Relaxed crystal structures

CsSnF3 (Pnma), relaxed in r2SCAN:
{"group": "Pnma", "cell": {"a": 6.824, "b": 4.467, "c": 14.677}, "sites": [["Cs", "4c", 0.0408, 0.25, 0.1453], ["Sn", "4c", 0.451, 0.25, 0.8873], ["F", "4c", 0.0966, 0.25, 0.3663], ["F", "4c", 0.1878, 0.25, 0.9522], ["F", "4c", 0.2935, 0.25, 0.7688]]}

Cs3LaF6 (R-3), relaxed in r2SCAN:
{"group": "R-3", "cell": {"a": 11.803, "c": 13.865}, "sites": [["Cs", "18f", 0.0357, 0.2694, 0.2125], ["La", "3a", 0, 0, 0], ["La", "3b", 0, 0, 0.5], ["F", "18f", 0.024, 0.1797, 0.4116], ["F", "18f", 0.1673, 0.1441, 0.1026]]}

Cs3AcF6 (R-3), relaxed in r2SCAN:
{"group": "R-3", "cell": {"a": 11.928, "c": 14.068}, "sites": [["Cs", "18f", 0.035, 0.2686, 0.2134], ["Ac", "3a", 0, 0, 0], ["Ac", "3b", 0, 0, 0.5], ["F", "18f", 0.0261, 0.1855, 0.411], ["F", "18f", 0.1698, 0.1466, 0.1061]]}

Cs3LaF6 (C2/m), relaxed in r2SCAN:
{"group": "I2/m", "cell": {"a": 7.223, "b": 7.049, "c": 10.069, "beta": 87.45}, "sites": [["La", "2a", 0, 0, 0], ["Cs", "2c", 0, 0, 0.5], ["Cs", "4i", 0.5185, 0, 0.2543], ["F", "4i", 0.1159, 0, 0.2124], ["F", "8j", 0.215, 0.2297, 0.9299]]}

Cs3LaF6 (P-31c), relaxed in r2SCAN:
{"group": "P-31c", "cell": {"a": 7.216, "c": 12.72}, "sites": [["La", "2c", "1/3", "2/3", 0.25], ["Cs", "2a", 0, 0, 0.25], ["Cs", "4f", "1/3", "2/3", 0.5587], ["F", "12i", 0.3255, 0.4033, 0.3592]]}
